Relaxed surfaces of AuPd2Nb3Pt6 (C2/m)

Miller indices refer to the conventional cell with roughly a = 4.8 Å, b = 8.5 Å, c = 18.4 Å, beta = 95.0°. A slab's termination, or an adsorbate's site, needn't be the most stable one. Unless it was free, the lattice is the bulk crystal's, which may come from another functional.

A (001) slab (2 Au, 6 Nb, 4 Pd and 12 Pt atoms), relaxed in RPBE:
24
Lattice="4.9157 0 0 2.4579 4.3032 0 0 0 31.065" pbc="T T F"
Au 0.873 0 7.315
Pd 3.311 1.409 7.453
Pd 5.768 2.894 7.453
Nb 2.486 0 9.643
Pt 5.004 1.425 9.802
Pt 2.546 2.879 9.802
Nb 4.265 0 12.061
Pt 1.817 1.4 12.052
Pt 4.274 2.904 12.052
Nb 0.997 0 14.371
Pt 3.447 1.413 14.372
Pt 5.905 2.89 14.372
Nb 2.617 0 16.694
Pt 5.082 1.413 16.693
Pt 2.625 2.89 16.693
Nb 4.265 0 19.005
Pt 1.797 1.4 19.013
Pt 4.255 2.904 19.013
Pt 3.526 1.425 21.264
Pt 5.984 2.879 21.264
Nb 1.128 0 21.422
Pd 5.219 1.409 23.612
Pd 2.761 2.894 23.612
Au 2.741 0 23.75

A (001) slab with H added as an adsorbate (6 Au, 1 H, 18 Nb, 12 Pd and 36 Pt atoms), relaxed in RPBE with the first 36 atoms held:
73
Lattice="7.3736 4.3032 0 -7.3736 4.3032 0 0 0 31.065" pbc="T T F"
Au -6.501 4.303 6.065
Au -1.585 4.303 6.065
Au 3.331 4.303 6.065
Pd -1.605 1.409 6.203
Pd -4.063 2.894 6.203
Pd 0.853 2.894 6.203
Pd -4.063 5.712 6.203
Pd 0.853 5.712 6.203
Pd -1.605 7.197 6.203
Nb -4.888 4.303 8.393
Nb 0.028 4.303 8.393
Nb 4.944 4.303 8.393
Pt 0.088 1.425 8.552
Pt -2.37 2.879 8.552
Pt 2.546 2.879 8.552
Pt -2.37 5.728 8.552
Pt 2.546 5.728 8.552
Pt 0.088 7.182 8.552
Pt 1.817 1.4 10.802
Pt -0.641 2.904 10.802
Pt 4.274 2.904 10.802
Nb -3.109 4.303 10.811
Nb 1.807 4.303 10.811
Nb 6.723 4.303 10.811
Pt -0.641 5.703 10.802
Pt 4.274 5.703 10.802
Pt 1.817 7.207 10.802
Pt -1.469 1.413 13.122
Pt -3.927 2.89 13.122
Pt 0.989 2.89 13.122
Nb -6.376 4.303 13.121
Nb -1.461 4.303 13.121
Nb 3.455 4.303 13.121
Pt -3.927 5.716 13.122
Pt 0.989 5.716 13.122
Pt -1.469 7.193 13.122
Pt 0.169 1.412 15.444
Pt -2.289 2.89 15.442
Pt 2.625 2.89 15.443
Nb -4.759 4.303 15.44
Nb 0.157 4.303 15.441
Nb 5.073 4.303 15.443
Pt -2.289 5.716 15.442
Pt 2.625 5.716 15.443
Pt 0.169 7.194 15.444
Nb 1.816 4.303 17.748
Pt 1.808 1.398 17.765
Pt -0.651 2.904 17.756
Pt 4.262 2.905 17.76
Nb -3.106 4.303 17.751
Nb 6.728 4.303 17.757
Pt -0.651 5.702 17.756
Pt 4.262 5.701 17.76
Pt 1.808 7.208 17.765
Pt -1.362 1.428 20.009
Pt -3.824 2.882 20.016
Pt 1.092 2.879 20.016
Pt -3.824 5.724 20.016
Pt 1.092 5.727 20.016
Pt -1.362 7.179 20.009
Nb -6.222 4.303 20.152
Nb -1.3 4.303 20.158
Nb 3.612 4.303 20.169
Pd 0.336 1.398 22.406
Pd -2.12 2.898 22.361
Pd 2.796 2.901 22.357
Pd -2.12 5.708 22.361
Pd 2.796 5.705 22.357
Pd 0.336 7.208 22.406
Au -4.565 4.303 22.527
Au 0.316 4.303 22.489
Au 5.227 4.303 22.491
H -6.299 4.303 23.36

A (001) slab with OH added as an adsorbate (6 Au, 1 H, 18 Nb, 1 O, 12 Pd and 36 Pt atoms), relaxed in RPBE with the first 36 atoms held:
74
Lattice="7.3736 4.3032 0 -7.3736 4.3032 0 0 0 31.065" pbc="T T F"
Au -6.501 4.303 6.065
Au -1.585 4.303 6.065
Au 3.331 4.303 6.065
Pd -1.605 1.409 6.203
Pd -4.063 2.894 6.203
Pd 0.853 2.894 6.203
Pd -4.063 5.712 6.203
Pd 0.853 5.712 6.203
Pd -1.605 7.197 6.203
Nb -4.888 4.303 8.393
Nb 0.028 4.303 8.393
Nb 4.944 4.303 8.393
Pt 0.088 1.425 8.552
Pt -2.37 2.879 8.552
Pt 2.546 2.879 8.552
Pt -2.37 5.728 8.552
Pt 2.546 5.728 8.552
Pt 0.088 7.182 8.552
Pt 1.817 1.4 10.802
Pt -0.641 2.904 10.802
Pt 4.274 2.904 10.802
Nb -3.109 4.303 10.811
Nb 1.807 4.303 10.811
Nb 6.723 4.303 10.811
Pt -0.641 5.703 10.802
Pt 4.274 5.703 10.802
Pt 1.817 7.207 10.802
Pt -1.469 1.413 13.122
Pt -3.927 2.89 13.122
Pt 0.989 2.89 13.122
Nb -6.376 4.303 13.121
Nb -1.461 4.303 13.121
Nb 3.455 4.303 13.121
Pt -3.927 5.716 13.122
Pt 0.989 5.716 13.122
Pt -1.469 7.193 13.122
Pt 0.167 1.418 15.449
Pt -2.291 2.888 15.445
Pt 2.626 2.889 15.441
Nb -4.762 4.304 15.441
Nb 0.158 4.299 15.447
Nb 5.076 4.305 15.44
Pt -2.291 5.714 15.44
Pt 2.627 5.714 15.447
Pt 0.166 7.194 15.445
Nb -3.104 4.303 17.743
Pt 1.805 1.4 17.767
Pt -0.646 2.89 17.801
Pt 4.263 2.903 17.757
Nb 1.799 4.301 17.752
Nb 6.722 4.309 17.758
Pt -0.659 5.693 17.759
Pt 4.27 5.7 17.762
Pt 1.8 7.21 17.755
Pt -3.839 2.885 19.996
Pt -3.828 5.723 20.009
Pt 1.071 5.731 20.001
Pt -1.38 7.182 20.007
Pt -1.388 1.414 20.055
Pt 1.116 2.882 20.063
Nb 3.579 4.304 20.125
Nb -6.226 4.305 20.162
Nb -1.323 4.306 20.171
Pd -2.15 5.707 22.322
Pd 2.729 5.763 22.325
Pd 0.296 7.221 22.347
Pd 0.306 1.428 22.377
Pd -2.163 2.925 22.361
Pd 2.735 2.953 22.385
Au -4.636 4.319 22.496
Au 0.268 4.329 22.512
Au 5.216 4.378 22.482
O 3.997 3.247 24.152
H 3.612 3.952 24.705

A (001) slab with OH added as an adsorbate (6 Au, 1 H, 18 Nb, 1 O, 12 Pd and 36 Pt atoms), relaxed in RPBE with the first 36 atoms held:
74
Lattice="7.3736 4.3032 0 -7.3736 4.3032 0 0 0 31.065" pbc="T T F"
Au -6.501 4.303 6.065
Au -1.585 4.303 6.065
Au 3.331 4.303 6.065
Pd -1.605 1.409 6.203
Pd -4.063 2.894 6.203
Pd 0.853 2.894 6.203
Pd -4.063 5.712 6.203
Pd 0.853 5.712 6.203
Pd -1.605 7.197 6.203
Nb -4.888 4.303 8.393
Nb 0.028 4.303 8.393
Nb 4.944 4.303 8.393
Pt 0.088 1.425 8.552
Pt -2.37 2.879 8.552
Pt 2.546 2.879 8.552
Pt -2.37 5.728 8.552
Pt 2.546 5.728 8.552
Pt 0.088 7.182 8.552
Pt 1.817 1.4 10.802
Pt -0.641 2.904 10.802
Pt 4.274 2.904 10.802
Nb -3.109 4.303 10.811
Nb 1.807 4.303 10.811
Nb 6.723 4.303 10.811
Pt -0.641 5.703 10.802
Pt 4.274 5.703 10.802
Pt 1.817 7.207 10.802
Pt -1.469 1.413 13.122
Pt -3.927 2.89 13.122
Pt 0.989 2.89 13.122
Nb -6.376 4.303 13.121
Nb -1.461 4.303 13.121
Nb 3.455 4.303 13.121
Pt -3.927 5.716 13.122
Pt 0.989 5.716 13.122
Pt -1.469 7.193 13.122
Pt 0.167 1.41 15.442
Pt -2.29 2.888 15.443
Pt 2.626 2.89 15.441
Nb -4.756 4.301 15.445
Nb 0.158 4.302 15.439
Nb 5.073 4.306 15.445
Pt -2.288 5.714 15.449
Pt 2.627 5.719 15.446
Pt 0.165 7.191 15.443
Nb 1.809 4.307 17.747
Pt 1.801 1.396 17.758
Pt -0.653 2.902 17.76
Pt 4.26 2.906 17.757
Nb -3.11 4.303 17.757
Nb 6.733 4.3 17.753
Pt -0.646 5.699 17.762
Pt 4.262 5.705 17.776
Pt 1.821 7.206 17.778
Pt -1.358 1.404 20.017
Pt 1.082 2.875 20.012
Pt -3.841 5.73 20.002
Pt 1.095 5.732 20.003
Pt -1.373 7.173 20.004
Pt -3.78 2.891 20.08
Nb -1.328 4.302 20.144
Nb -6.237 4.312 20.187
Nb 3.599 4.296 20.16
Pd 0.258 1.422 22.386
Pd -2.215 2.866 22.402
Pd 2.74 2.879 22.361
Au 0.308 4.345 22.437
Pd -2.168 5.687 22.354
Pd 2.75 5.696 22.376
Pd 0.298 7.196 22.367
Au 5.175 4.233 22.474
Au -4.662 4.313 22.512
O -1.196 2.397 24.178
H -0.955 3.193 24.687

A (001) slab with OH added as an adsorbate (6 Au, 1 H, 18 Nb, 1 O, 12 Pd and 36 Pt atoms), relaxed in RPBE with the first 36 atoms held:
74
Lattice="7.3736 4.3032 0 -7.3736 4.3032 0 0 0 31.065" pbc="T T F"
Au -6.501 4.303 6.065
Au -1.585 4.303 6.065
Au 3.331 4.303 6.065
Pd -1.605 1.409 6.203
Pd -4.063 2.894 6.203
Pd 0.853 2.894 6.203
Pd -4.063 5.712 6.203
Pd 0.853 5.712 6.203
Pd -1.605 7.197 6.203
Nb -4.888 4.303 8.393
Nb 0.028 4.303 8.393
Nb 4.944 4.303 8.393
Pt 0.088 1.425 8.552
Pt -2.37 2.879 8.552
Pt 2.546 2.879 8.552
Pt -2.37 5.728 8.552
Pt 2.546 5.728 8.552
Pt 0.088 7.182 8.552
Pt 1.817 1.4 10.802
Pt -0.641 2.904 10.802
Pt 4.274 2.904 10.802
Nb -3.109 4.303 10.811
Nb 1.807 4.303 10.811
Nb 6.723 4.303 10.811
Pt -0.641 5.703 10.802
Pt 4.274 5.703 10.802
Pt 1.817 7.207 10.802
Pt -1.469 1.413 13.122
Pt -3.927 2.89 13.122
Pt 0.989 2.89 13.122
Nb -6.376 4.303 13.121
Nb -1.461 4.303 13.121
Nb 3.455 4.303 13.121
Pt -3.927 5.716 13.122
Pt 0.989 5.716 13.122
Pt -1.469 7.193 13.122
Pt 0.167 1.413 15.44
Pt -2.294 2.889 15.448
Pt 2.626 2.89 15.443
Nb -4.755 4.303 15.444
Nb 0.153 4.303 15.437
Nb 5.07 4.303 15.44
Pt -2.294 5.718 15.448
Pt 2.626 5.717 15.443
Pt 0.167 7.193 15.44
Nb 1.811 4.303 17.742
Nb 6.718 4.303 17.748
Pt 1.801 1.399 17.761
Pt -0.658 2.906 17.756
Pt 4.255 2.903 17.781
Nb -3.114 4.303 17.771
Pt -0.658 5.7 17.756
Pt 4.255 5.704 17.781
Pt 1.801 7.208 17.761
Pt -1.364 1.424 20.01
Pt -3.838 2.89 20.047
Pt 1.09 2.885 19.999
Pt -3.838 5.716 20.047
Pt 1.09 5.722 19.999
Pt -1.364 7.183 20.01
Nb -6.242 4.303 20.149
Nb -1.289 4.303 20.169
Nb 3.6 4.303 20.173
Pd 0.323 1.412 22.337
Pd 0.323 7.194 22.337
Pd -2.088 2.887 22.364
Pd 2.802 2.9 22.356
Pd -2.088 5.719 22.364
Pd 2.802 5.706 22.356
Au -4.558 4.303 22.482
Au 0.337 4.303 22.504
Au 5.236 4.303 22.504
O -4.564 4.303 24.569
H -5.492 4.303 24.865
